Relaxed surfaces of CuV2O6 (Pbcn)

Miller indices refer to the conventional cell with roughly a = 13.4 Å, b = 5.5 Å, c = 4.8 Å. A slab's termination, or an adsorbate's site, needn't be the most stable one. Unless it was free, the lattice is the bulk crystal's, which may come from another functional.

A (310) slab (12 Cu, 72 O and 24 V atoms), relaxed in r2SCAN:
108
Lattice="4.8549 0 0 0 21.1494 0 0 0 24.2933" pbc="T T F"
O 1.072 4.118 6.548
O 1.356 14.693 6.548
O 0.908 9.128 6.942
O 1.52 19.703 6.942
O 0.591 1.434 6.96
O 1.836 12.009 6.96
V 1.113 2.996 7.653
V 1.315 13.571 7.653
V 1.656 10.421 7.775
V 0.771 20.996 7.775
Cu 0.539 7.613 7.863
Cu 1.888 18.188 7.863
O 2.778 2.769 8.198
O 4.171 6.26 8.215
O 3.137 9.767 8.2
O 4.504 13.344 8.198
O 3.111 16.835 8.215
O 4.145 20.341 8.2
O 0.242 3.562 9.116
O 2.185 14.137 9.116
O 1.666 0.196 9.183
O 0.761 10.771 9.183
O 1.896 7.278 9.266
O 0.532 17.853 9.266
V 3.358 6.358 9.663
V 3.925 16.932 9.663
V 3.479 2.704 9.848
V 3.803 13.279 9.848
O 4.151 1.189 9.944
O 2.632 4.802 9.943
O 3.131 11.764 9.944
O 4.65 15.376 9.943
Cu 3.732 9.922 9.965
Cu 3.55 20.497 9.965
O 4.419 8.126 10.052
O 2.863 18.701 10.052
O 0.219 5.817 10.705
O 2.208 16.392 10.705
O 1.993 2.473 10.763
O 0.435 13.047 10.763
Cu 1.192 0.698 11
V 0.985 4.287 11.001
O 1.721 9.355 11.019
Cu 1.236 11.273 11
V 1.443 14.862 11.001
O 0.706 19.93 11.019
V 1.028 7.866 11.052
V 1.4 18.44 11.052
O 4.375 3.364 11.488
O 2.907 13.938 11.488
O 2.671 6.964 11.634
O 4.612 17.539 11.634
O 4.152 10.303 11.813
O 3.13 20.878 11.813
O 1.724 4.485 12.476
O 0.703 15.059 12.476
O 0.243 7.824 12.654
O 2.184 18.399 12.654
O 0.479 0.85 12.801
O 1.948 11.424 12.801
V 3.455 6.922 13.237
V 3.827 17.497 13.237
Cu 3.663 3.515 13.289
O 4.148 5.433 13.27
V 3.413 10.501 13.288
Cu 3.619 14.09 13.289
O 3.134 16.008 13.27
V 3.87 21.076 13.288
O 2.862 1.741 13.526
O 4.42 12.316 13.526
O 2.647 8.971 13.584
O 4.635 19.546 13.584
O 1.991 6.662 14.236
O 0.436 17.237 14.236
O 0.703 3.024 14.345
Cu 1.304 4.866 14.324
O 0.205 9.986 14.346
O 1.724 13.599 14.345
Cu 1.123 15.44 14.324
O 2.222 20.561 14.346
V 1.375 1.509 14.441
V 1.052 12.084 14.441
V 0.93 8.43 14.626
V 1.497 19.005 14.626
O 4.323 7.51 15.023
O 2.959 18.085 15.023
O 3.188 4.017 15.106
O 4.094 14.592 15.106
O 4.613 0.651 15.173
O 2.67 11.226 15.173
O 2.076 1.444 16.091
O 0.709 5.022 16.089
O 1.743 8.528 16.074
O 0.351 12.019 16.091
O 1.718 15.597 16.089
O 0.684 19.102 16.074
Cu 2.967 7.175 16.427
Cu 4.315 17.75 16.427
V 4.083 4.367 16.514
V 3.199 14.942 16.514
V 3.742 1.218 16.636
V 3.541 11.792 16.636
O 4.264 2.78 17.328
O 3.335 5.66 17.347
O 3.019 13.354 17.328
O 3.947 16.235 17.347
O 3.782 0.096 17.742
O 3.5 10.67 17.742

A (310) slab with OH added as an adsorbate (12 Cu, 1 H, 73 O and 24 V atoms, net moment 1 μB), relaxed in r2SCAN with the first 72 atoms held:
110
Lattice="4.8549 0 0 0 21.1494 0 0 0 24.2933" pbc="T T F"
O 1.072 4.118 5.298
O 1.356 14.693 5.298
O 0.591 1.434 5.71
O 0.908 9.128 5.692
O 1.836 12.009 5.71
O 1.52 19.703 5.692
V 1.113 2.996 6.403
V 1.315 13.571 6.403
V 1.656 10.421 6.525
V 0.771 20.996 6.525
Cu 0.539 7.613 6.613
Cu 1.888 18.188 6.613
O 2.778 2.769 6.948
O 4.504 13.344 6.948
O 4.171 6.26 6.965
O 3.137 9.767 6.95
O 3.111 16.835 6.965
O 4.145 20.341 6.95
O 1.666 0.196 7.933
O 0.242 3.562 7.866
O 0.761 10.771 7.933
O 2.185 14.137 7.866
O 1.896 7.278 8.016
O 0.532 17.853 8.016
V 3.358 6.358 8.413
V 3.925 16.932 8.413
V 3.479 2.704 8.598
V 3.803 13.279 8.598
O 4.151 1.189 8.694
O 2.632 4.802 8.693
Cu 3.732 9.922 8.715
O 3.131 11.764 8.694
O 4.65 15.376 8.693
Cu 3.55 20.497 8.715
O 4.419 8.126 8.802
O 2.863 18.701 8.802
O 1.993 2.473 9.513
O 0.219 5.817 9.455
O 0.435 13.047 9.513
O 2.208 16.392 9.455
Cu 1.192 0.698 9.75
V 0.985 4.287 9.751
V 1.028 7.866 9.802
O 1.721 9.355 9.769
Cu 1.236 11.273 9.75
V 1.443 14.862 9.751
V 1.4 18.44 9.802
O 0.706 19.93 9.769
O 4.375 3.364 10.238
O 2.907 13.938 10.238
O 2.671 6.964 10.384
O 4.612 17.539 10.384
O 4.152 10.303 10.563
O 3.13 20.878 10.563
O 1.724 4.485 11.226
O 0.703 15.059 11.226
O 0.243 7.824 11.404
O 2.184 18.399 11.404
O 0.479 0.85 11.551
O 1.948 11.424 11.551
Cu 3.663 3.515 12.039
O 4.148 5.433 12.02
V 3.455 6.922 11.987
V 3.413 10.501 12.038
Cu 3.619 14.09 12.039
O 3.134 16.008 12.02
V 3.827 17.497 11.987
V 3.87 21.076 12.038
O 2.862 1.741 12.276
O 2.647 8.971 12.334
O 4.42 12.316 12.276
O 4.635 19.546 12.334
O 1.959 6.664 12.944
O 0.438 17.234 12.986
Cu 1.279 4.923 13.11
O 0.2 9.978 13.106
O 1.72 13.583 13.103
Cu 1.122 15.428 13.075
O 2.229 20.566 13.099
V 1.382 1.521 13.196
O 0.741 3.058 13.182
V 1.044 12.064 13.185
V 0.862 8.365 13.366
V 1.503 19.001 13.375
O 4.291 7.494 13.632
O 2.962 18.086 13.775
O 4.636 0.646 13.921
O 3.225 4.063 13.874
O 2.66 11.211 13.937
O 4.092 14.588 13.854
O 2.116 1.441 14.844
O 0.337 12.001 14.844
O 1.717 15.594 14.837
O 0.686 19.093 14.82
O 0.708 5.324 14.95
O 1.438 8.238 14.962
Cu 4.326 17.729 15.174
V 4.088 4.383 15.288
V 3.195 14.929 15.262
V 3.781 1.222 15.375
V 3.531 11.773 15.386
Cu 2.022 6.655 15.67
O 4.401 2.793 15.997
O 3.012 13.342 16.071
O 3.948 16.221 16.097
O 3.015 5.211 16.266
H 3.039 8.58 16.312
O 3.839 0.126 16.503
O 3.194 7.645 16.542
O 3.468 10.644 16.494

A (310) slab with OH added as an adsorbate (12 Cu, 1 H, 73 O and 24 V atoms, net moment 1 μB), relaxed in r2SCAN with the first 72 atoms held:
110
Lattice="4.8549 0 0 0 21.1494 0 0 0 24.2933" pbc="T T F"
O 1.072 4.118 5.298
O 1.356 14.693 5.298
O 0.591 1.434 5.71
O 0.908 9.128 5.692
O 1.836 12.009 5.71
O 1.52 19.703 5.692
V 1.113 2.996 6.403
V 1.315 13.571 6.403
V 1.656 10.421 6.525
V 0.771 20.996 6.525
Cu 0.539 7.613 6.613
Cu 1.888 18.188 6.613
O 2.778 2.769 6.948
O 4.504 13.344 6.948
O 4.171 6.26 6.965
O 3.137 9.767 6.95
O 3.111 16.835 6.965
O 4.145 20.341 6.95
O 1.666 0.196 7.933
O 0.242 3.562 7.866
O 0.761 10.771 7.933
O 2.185 14.137 7.866
O 1.896 7.278 8.016
O 0.532 17.853 8.016
V 3.358 6.358 8.413
V 3.925 16.932 8.413
V 3.479 2.704 8.598
V 3.803 13.279 8.598
O 4.151 1.189 8.694
O 2.632 4.802 8.693
Cu 3.732 9.922 8.715
O 3.131 11.764 8.694
O 4.65 15.376 8.693
Cu 3.55 20.497 8.715
O 4.419 8.126 8.802
O 2.863 18.701 8.802
O 1.993 2.473 9.513
O 0.219 5.817 9.455
O 0.435 13.047 9.513
O 2.208 16.392 9.455
Cu 1.192 0.698 9.75
V 0.985 4.287 9.751
V 1.028 7.866 9.802
O 1.721 9.355 9.769
Cu 1.236 11.273 9.75
V 1.443 14.862 9.751
V 1.4 18.44 9.802
O 0.706 19.93 9.769
O 4.375 3.364 10.238
O 2.907 13.938 10.238
O 2.671 6.964 10.384
O 4.612 17.539 10.384
O 4.152 10.303 10.563
O 3.13 20.878 10.563
O 1.724 4.485 11.226
O 0.703 15.059 11.226
O 0.243 7.824 11.404
O 2.184 18.399 11.404
O 0.479 0.85 11.551
O 1.948 11.424 11.551
Cu 3.663 3.515 12.039
O 4.148 5.433 12.02
V 3.455 6.922 11.987
V 3.413 10.501 12.038
Cu 3.619 14.09 12.039
O 3.134 16.008 12.02
V 3.827 17.497 11.987
V 3.87 21.076 12.038
O 2.862 1.741 12.276
O 2.647 8.971 12.334
O 4.42 12.316 12.276
O 4.635 19.546 12.334
O 0.437 17.236 12.983
O 0.679 3.024 13.1
Cu 1.276 4.872 13.104
O 0.187 10.021 13.075
O 1.72 13.601 13.099
Cu 1.123 15.443 13.073
O 2.221 20.557 13.09
V 1.369 1.512 13.186
O 2.058 6.645 13.204
V 1.047 12.086 13.19
V 0.898 8.458 13.347
V 1.495 19.005 13.374
O 4.367 7.524 13.67
O 3.114 3.953 13.796
O 2.959 18.084 13.771
O 4.606 0.635 13.907
O 2.664 11.235 13.928
O 4.094 14.593 13.855
O 2.054 1.416 14.835
O 0.552 5.091 14.82
O 1.658 8.596 14.847
O 0.337 12.012 14.844
O 1.72 15.607 14.835
O 0.684 19.104 14.823
V 3.973 4.319 15.225
Cu 4.305 17.764 15.182
Cu 2.506 7.059 15.273
V 3.199 14.951 15.26
V 3.724 1.177 15.375
V 3.528 11.801 15.387
O 4.233 2.739 16.048
O 3.002 5.452 15.995
O 3.009 13.361 16.072
O 3.952 16.239 16.094
O 3.774 0.05 16.476
O 3.455 10.683 16.506
H 2.977 8.78 16.63
O 3.114 7.818 16.747

A (310) slab with OH added as an adsorbate (12 Cu, 1 H, 73 O and 24 V atoms, net moment 1 μB), relaxed in r2SCAN with the first 72 atoms held:
110
Lattice="4.8549 0 0 0 21.1494 0 0 0 24.2933" pbc="T T F"
O 1.072 4.118 5.298
O 1.356 14.693 5.298
O 0.591 1.434 5.71
O 0.908 9.128 5.692
O 1.836 12.009 5.71
O 1.52 19.703 5.692
V 1.113 2.996 6.403
V 1.315 13.571 6.403
V 1.656 10.421 6.525
V 0.771 20.996 6.525
Cu 0.539 7.613 6.613
Cu 1.888 18.188 6.613
O 2.778 2.769 6.948
O 4.504 13.344 6.948
O 4.171 6.26 6.965
O 3.137 9.767 6.95
O 3.111 16.835 6.965
O 4.145 20.341 6.95
O 1.666 0.196 7.933
O 0.242 3.562 7.866
O 0.761 10.771 7.933
O 2.185 14.137 7.866
O 1.896 7.278 8.016
O 0.532 17.853 8.016
V 3.358 6.358 8.413
V 3.925 16.932 8.413
V 3.479 2.704 8.598
V 3.803 13.279 8.598
O 4.151 1.189 8.694
O 2.632 4.802 8.693
Cu 3.732 9.922 8.715
O 3.131 11.764 8.694
O 4.65 15.376 8.693
Cu 3.55 20.497 8.715
O 4.419 8.126 8.802
O 2.863 18.701 8.802
O 1.993 2.473 9.513
O 0.219 5.817 9.455
O 0.435 13.047 9.513
O 2.208 16.392 9.455
Cu 1.192 0.698 9.75
V 0.985 4.287 9.751
V 1.028 7.866 9.802
O 1.721 9.355 9.769
Cu 1.236 11.273 9.75
V 1.443 14.862 9.751
V 1.4 18.44 9.802
O 0.706 19.93 9.769
O 4.375 3.364 10.238
O 2.907 13.938 10.238
O 2.671 6.964 10.384
O 4.612 17.539 10.384
O 4.152 10.303 10.563
O 3.13 20.878 10.563
O 1.724 4.485 11.226
O 0.703 15.059 11.226
O 0.243 7.824 11.404
O 2.184 18.399 11.404
O 0.479 0.85 11.551
O 1.948 11.424 11.551
Cu 3.663 3.515 12.039
O 4.148 5.433 12.02
V 3.455 6.922 11.987
V 3.413 10.501 12.038
Cu 3.619 14.09 12.039
O 3.134 16.008 12.02
V 3.827 17.497 11.987
V 3.87 21.076 12.038
O 2.862 1.741 12.276
O 2.647 8.971 12.334
O 4.42 12.316 12.276
O 4.635 19.546 12.334
O 1.9 13.696 12.948
O 2 6.664 12.991
O 0.443 17.205 12.983
O 0.704 3.026 13.097
Cu 1.306 4.872 13.073
Cu 1.158 15.413 13.065
O 2.223 20.552 13.103
V 1.374 1.512 13.194
O 0.213 10.045 13.154
V 1.055 12.137 13.3
V 0.935 8.472 13.376
V 1.503 18.995 13.376
O 4.337 7.529 13.766
O 4.161 14.621 13.832
O 2.966 18.072 13.767
O 4.615 0.65 13.923
O 3.188 4.015 13.855
O 2.581 11.194 13.965
O 2.078 1.446 14.841
O 0.708 5.025 14.836
O 1.76 8.539 14.82
O 0.591 12.455 14.806
O 1.746 15.565 14.802
O 0.684 19.063 14.822
Cu 2.986 7.185 15.165
V 3.228 14.868 15.24
Cu 4.335 17.683 15.166
V 4.082 4.371 15.261
V 3.744 1.222 15.387
V 2.725 11.559 15.74
O 4.265 2.783 16.078
O 3.333 5.666 16.088
O 3.019 13.323 16.06
O 3.944 16.173 16.09
O 4.009 10.736 16.2
O 3.786 0.104 16.495
H 0.613 10.959 16.637
O 1.584 10.912 16.861

A (310) slab with OH added as an adsorbate (12 Cu, 1 H, 73 O and 24 V atoms, net moment 0.2 μB), relaxed in r2SCAN with the first 72 atoms held:
110
Lattice="4.8549 0 0 0 21.1494 0 0 0 24.2933" pbc="T T F"
O 1.072 4.118 5.298
O 1.356 14.693 5.298
O 0.591 1.434 5.71
O 0.908 9.128 5.692
O 1.836 12.009 5.71
O 1.52 19.703 5.692
V 1.113 2.996 6.403
V 1.315 13.571 6.403
V 1.656 10.421 6.525
V 0.771 20.996 6.525
Cu 0.539 7.613 6.613
Cu 1.888 18.188 6.613
O 2.778 2.769 6.948
O 4.504 13.344 6.948
O 4.171 6.26 6.965
O 3.137 9.767 6.95
O 3.111 16.835 6.965
O 4.145 20.341 6.95
O 1.666 0.196 7.933
O 0.242 3.562 7.866
O 0.761 10.771 7.933
O 2.185 14.137 7.866
O 1.896 7.278 8.016
O 0.532 17.853 8.016
V 3.358 6.358 8.413
V 3.925 16.932 8.413
V 3.479 2.704 8.598
V 3.803 13.279 8.598
O 4.151 1.189 8.694
O 2.632 4.802 8.693
Cu 3.732 9.922 8.715
O 3.131 11.764 8.694
O 4.65 15.376 8.693
Cu 3.55 20.497 8.715
O 4.419 8.126 8.802
O 2.863 18.701 8.802
O 1.993 2.473 9.513
O 0.219 5.817 9.455
O 0.435 13.047 9.513
O 2.208 16.392 9.455
Cu 1.192 0.698 9.75
V 0.985 4.287 9.751
V 1.028 7.866 9.802
O 1.721 9.355 9.769
Cu 1.236 11.273 9.75
V 1.443 14.862 9.751
V 1.4 18.44 9.802
O 0.706 19.93 9.769
O 4.375 3.364 10.238
O 2.907 13.938 10.238
O 2.671 6.964 10.384
O 4.612 17.539 10.384
O 4.152 10.303 10.563
O 3.13 20.878 10.563
O 1.724 4.485 11.226
O 0.703 15.059 11.226
O 0.243 7.824 11.404
O 2.184 18.399 11.404
O 0.479 0.85 11.551
O 1.948 11.424 11.551
Cu 3.663 3.515 12.039
O 4.148 5.433 12.02
V 3.455 6.922 11.987
V 3.413 10.501 12.038
Cu 3.619 14.09 12.039
O 3.134 16.008 12.02
V 3.827 17.497 11.987
V 3.87 21.076 12.038
O 2.862 1.741 12.276
O 2.647 8.971 12.334
O 4.42 12.316 12.276
O 4.635 19.546 12.334
O 2.004 6.678 13.02
O 0.441 17.239 12.974
Cu 1.292 4.874 13.095
O 0.228 9.953 13.054
O 1.723 13.575 13.112
Cu 1.14 15.452 13.066
O 2.227 20.577 13.091
V 1.385 1.498 13.18
O 0.711 3.034 13.158
V 0.88 8.365 13.223
V 1.047 12.076 13.163
V 1.499 19.001 13.384
O 4.413 7.498 13.676
O 4.125 14.57 13.846
O 2.96 18.09 13.763
O 4.625 0.627 13.921
O 3.196 4.052 13.912
O 2.677 11.205 13.94
O 2.096 1.423 14.844
O 0.33 11.92 14.841
O 1.757 15.592 14.825
O 0.711 19.082 14.839
O 0.706 5.177 14.926
O 1.372 8.309 15.122
Cu 4.296 17.757 15.193
V 4.073 4.307 15.32
V 3.23 14.932 15.257
V 3.75 1.154 15.374
V 3.532 11.749 15.387
O 2.754 8.348 15.513
Cu 1.927 6.486 15.618
O 4.345 2.72 16.045
H 2.889 9.228 16.058
O 3.028 13.286 16.05
O 3.997 16.172 16.098
O 3.159 5.297 16.321
O 3.787 0.027 16.476
O 3.378 10.562 16.489

A (310) slab with OH added as an adsorbate (12 Cu, 1 H, 73 O and 24 V atoms, net moment 1.6 μB), relaxed in r2SCAN with the first 72 atoms held:
110
Lattice="4.8549 0 0 0 21.1494 0 0 0 24.2933" pbc="T T F"
O 1.072 4.118 5.298
O 1.356 14.693 5.298
O 0.591 1.434 5.71
O 0.908 9.128 5.692
O 1.836 12.009 5.71
O 1.52 19.703 5.692
V 1.113 2.996 6.403
V 1.315 13.571 6.403
V 1.656 10.421 6.525
V 0.771 20.996 6.525
Cu 0.539 7.613 6.613
Cu 1.888 18.188 6.613
O 2.778 2.769 6.948
O 4.504 13.344 6.948
O 4.171 6.26 6.965
O 3.137 9.767 6.95
O 3.111 16.835 6.965
O 4.145 20.341 6.95
O 1.666 0.196 7.933
O 0.242 3.562 7.866
O 0.761 10.771 7.933
O 2.185 14.137 7.866
O 1.896 7.278 8.016
O 0.532 17.853 8.016
V 3.358 6.358 8.413
V 3.925 16.932 8.413
V 3.479 2.704 8.598
V 3.803 13.279 8.598
O 4.151 1.189 8.694
O 2.632 4.802 8.693
Cu 3.732 9.922 8.715
O 3.131 11.764 8.694
O 4.65 15.376 8.693
Cu 3.55 20.497 8.715
O 4.419 8.126 8.802
O 2.863 18.701 8.802
O 1.993 2.473 9.513
O 0.219 5.817 9.455
O 0.435 13.047 9.513
O 2.208 16.392 9.455
Cu 1.192 0.698 9.75
V 0.985 4.287 9.751
V 1.028 7.866 9.802
O 1.721 9.355 9.769
Cu 1.236 11.273 9.75
V 1.443 14.862 9.751
V 1.4 18.44 9.802
O 0.706 19.93 9.769
O 4.375 3.364 10.238
O 2.907 13.938 10.238
O 2.671 6.964 10.384
O 4.612 17.539 10.384
O 4.152 10.303 10.563
O 3.13 20.878 10.563
O 1.724 4.485 11.226
O 0.703 15.059 11.226
O 0.243 7.824 11.404
O 2.184 18.399 11.404
O 0.479 0.85 11.551
O 1.948 11.424 11.551
Cu 3.663 3.515 12.039
O 4.148 5.433 12.02
V 3.455 6.922 11.987
V 3.413 10.501 12.038
Cu 3.619 14.09 12.039
O 3.134 16.008 12.02
V 3.827 17.497 11.987
V 3.87 21.076 12.038
O 2.862 1.741 12.276
O 2.647 8.971 12.334
O 4.42 12.316 12.276
O 4.635 19.546 12.334
O 1.997 6.657 12.997
O 0.442 17.241 12.981
O 0.711 3.03 13.113
Cu 1.261 4.903 13.067
O 0.192 10.011 13.08
O 1.728 13.596 13.095
Cu 1.125 15.436 13.076
O 2.225 20.576 13.091
V 1.378 1.501 13.163
V 1.049 12.081 13.189
V 0.941 8.461 13.381
V 1.503 18.994 13.38
O 4.355 7.503 13.743
O 2.964 18.094 13.775
O 4.619 0.633 13.927
O 2.668 11.222 13.924
O 4.103 14.591 13.853
O 3.207 4.048 13.96
O 2.092 1.441 14.842
O 0.35 12.02 14.842
O 1.731 15.601 14.836
O 0.698 19.088 14.828
O 0.714 4.986 14.927
O 1.661 8.595 14.865
Cu 3.073 7.453 15.188
Cu 4.316 17.739 15.189
V 4.059 4.285 15.347
V 3.207 14.934 15.264
V 3.735 1.145 15.374
V 3.543 11.78 15.384
H 1.742 4.995 15.957
O 4.342 2.715 16.075
O 3.019 13.34 16.074
O 3.964 16.209 16.107
O 3.524 5.872 16.219
O 3.751 0.004 16.461
O 3.508 10.642 16.48
O 2.535 4.858 16.618

A (310) slab (12 Cu, 72 O and 24 V atoms), relaxed in r2SCAN with the first 72 atoms held:
108
Lattice="4.8549 0 0 0 21.1494 0 0 0 24.2933" pbc="T T F"
O 1.072 4.118 5.298
O 1.356 14.693 5.298
O 0.591 1.434 5.71
O 0.908 9.128 5.692
O 1.836 12.009 5.71
O 1.52 19.703 5.692
V 1.113 2.996 6.403
V 1.315 13.571 6.403
V 1.656 10.421 6.525
V 0.771 20.996 6.525
Cu 0.539 7.613 6.613
Cu 1.888 18.188 6.613
O 2.778 2.769 6.948
O 4.504 13.344 6.948
O 4.171 6.26 6.965
O 3.137 9.767 6.95
O 3.111 16.835 6.965
O 4.145 20.341 6.95
O 1.666 0.196 7.933
O 0.242 3.562 7.866
O 0.761 10.771 7.933
O 2.185 14.137 7.866
O 1.896 7.278 8.016
O 0.532 17.853 8.016
V 3.358 6.358 8.413
V 3.925 16.932 8.413
V 3.479 2.704 8.598
V 3.803 13.279 8.598
O 4.151 1.189 8.694
O 2.632 4.802 8.693
Cu 3.732 9.922 8.715
O 3.131 11.764 8.694
O 4.65 15.376 8.693
Cu 3.55 20.497 8.715
O 4.419 8.126 8.802
O 2.863 18.701 8.802
O 1.993 2.473 9.513
O 0.219 5.817 9.455
O 0.435 13.047 9.513
O 2.208 16.392 9.455
Cu 1.192 0.698 9.75
V 0.985 4.287 9.751
V 1.028 7.866 9.802
O 1.721 9.355 9.769
Cu 1.236 11.273 9.75
V 1.443 14.862 9.751
V 1.4 18.44 9.802
O 0.706 19.93 9.769
O 4.375 3.364 10.238
O 2.907 13.938 10.238
O 2.671 6.964 10.384
O 4.612 17.539 10.384
O 4.152 10.303 10.563
O 3.13 20.878 10.563
O 1.724 4.485 11.226
O 0.703 15.059 11.226
O 0.243 7.824 11.404
O 2.184 18.399 11.404
O 0.479 0.85 11.551
O 1.948 11.424 11.551
Cu 3.663 3.515 12.039
O 4.148 5.433 12.02
V 3.455 6.922 11.987
V 3.413 10.501 12.038
Cu 3.619 14.09 12.039
O 3.134 16.008 12.02
V 3.827 17.497 11.987
V 3.87 21.076 12.038
O 2.862 1.741 12.276
O 2.647 8.971 12.334
O 4.42 12.316 12.276
O 4.635 19.546 12.334
O 1.977 6.651 12.966
O 0.439 17.238 12.985
Cu 1.268 4.899 13.062
O 0.198 9.997 13.108
O 1.722 13.592 13.103
Cu 1.12 15.431 13.075
O 2.226 20.569 13.095
V 1.379 1.511 13.191
O 0.723 3.042 13.155
V 1.046 12.072 13.197
V 0.877 8.406 13.383
V 1.502 19.001 13.375
O 4.325 7.493 13.659
O 2.962 18.09 13.776
O 4.627 0.648 13.927
O 3.213 4.044 13.887
O 2.653 11.214 13.938
O 4.087 14.598 13.857
O 2.103 1.441 14.844
O 0.337 12.027 14.847
O 1.709 15.608 14.837
O 0.686 19.098 14.82
O 0.726 5.214 14.895
O 1.531 8.315 14.938
Cu 4.321 17.74 15.178
V 4.086 4.376 15.285
V 3.188 14.944 15.261
V 3.765 1.219 15.381
Cu 2.008 6.617 15.444
V 3.528 11.794 15.392
O 4.343 2.793 16.041
O 3.004 13.367 16.076
O 3.937 16.236 16.102
O 3.154 5.412 16.226
O 3.813 0.113 16.501
O 3.487 10.697 16.519

A (310) slab (12 Cu, 72 O and 24 V atoms), relaxed in HSE06+D4 with the first 72 atoms held:
108
Lattice="4.8549 0 0 0 21.1494 0 0 0 24.2933" pbc="T T F"
O 1.072 4.118 5.298
O 1.356 14.693 5.298
O 0.591 1.434 5.71
O 0.908 9.128 5.692
O 1.836 12.009 5.71
O 1.52 19.703 5.692
V 1.113 2.996 6.403
V 1.315 13.571 6.403
V 1.656 10.421 6.525
V 0.771 20.996 6.525
Cu 0.539 7.613 6.613
Cu 1.888 18.188 6.613
O 2.778 2.769 6.948
O 4.504 13.344 6.948
O 4.171 6.26 6.965
O 3.137 9.767 6.95
O 3.111 16.835 6.965
O 4.145 20.341 6.95
O 1.666 0.196 7.933
O 0.242 3.562 7.866
O 0.761 10.771 7.933
O 2.185 14.137 7.866
O 1.896 7.278 8.016
O 0.532 17.853 8.016
V 3.358 6.358 8.413
V 3.925 16.932 8.413
V 3.479 2.704 8.598
V 3.803 13.279 8.598
O 4.151 1.189 8.694
O 2.632 4.802 8.693
Cu 3.732 9.922 8.715
O 3.131 11.764 8.694
O 4.65 15.376 8.693
Cu 3.55 20.497 8.715
O 4.419 8.126 8.802
O 2.863 18.701 8.802
O 1.993 2.473 9.513
O 0.219 5.817 9.455
O 0.435 13.047 9.513
O 2.208 16.392 9.455
Cu 1.192 0.698 9.75
V 0.985 4.287 9.751
V 1.028 7.866 9.802
O 1.721 9.355 9.769
Cu 1.236 11.273 9.75
V 1.443 14.862 9.751
V 1.4 18.44 9.802
O 0.706 19.93 9.769
O 4.375 3.364 10.238
O 2.907 13.938 10.238
O 2.671 6.964 10.384
O 4.612 17.539 10.384
O 4.152 10.303 10.563
O 3.13 20.878 10.563
O 1.724 4.485 11.226
O 0.703 15.059 11.226
O 0.243 7.824 11.404
O 2.184 18.399 11.404
O 0.479 0.85 11.551
O 1.948 11.424 11.551
Cu 3.663 3.515 12.039
O 4.148 5.433 12.02
V 3.455 6.922 11.987
V 3.413 10.501 12.038
Cu 3.619 14.09 12.039
O 3.134 16.008 12.02
V 3.827 17.497 11.987
V 3.87 21.076 12.038
O 2.862 1.741 12.276
O 2.647 8.971 12.334
O 4.42 12.316 12.276
O 4.635 19.546 12.334
O 2.003 6.665 12.958
O 0.415 17.255 12.976
Cu 1.266 4.918 13.062
O 0.185 9.982 13.083
O 1.679 13.568 13.101
Cu 1.104 15.438 13.09
O 2.238 20.555 13.071
V 1.387 1.513 13.164
O 0.77 3.021 13.154
V 1.041 12.071 13.17
V 1.517 19.009 13.348
V 0.869 8.415 13.356
O 4.336 7.497 13.628
O 2.952 18.095 13.742
O 4.626 0.658 13.898
O 3.251 4.046 13.897
O 2.657 11.22 13.907
O 4.06 14.601 13.862
O 2.108 1.419 14.803
O 0.338 11.998 14.806
O 1.73 15.586 14.849
O 0.724 19.1 14.781
O 0.71 5.211 14.901
O 1.507 8.326 14.894
Cu 4.351 17.725 15.152
V 3.76 1.223 15.341
V 4.091 4.375 15.284
V 3.195 14.939 15.262
Cu 2.009 6.626 15.421
V 3.538 11.789 15.35
O 4.334 2.785 16.008
O 3.025 13.349 16.04
O 3.958 16.218 16.08
O 3.16 5.407 16.2
O 3.812 0.126 16.444
O 3.493 10.698 16.459
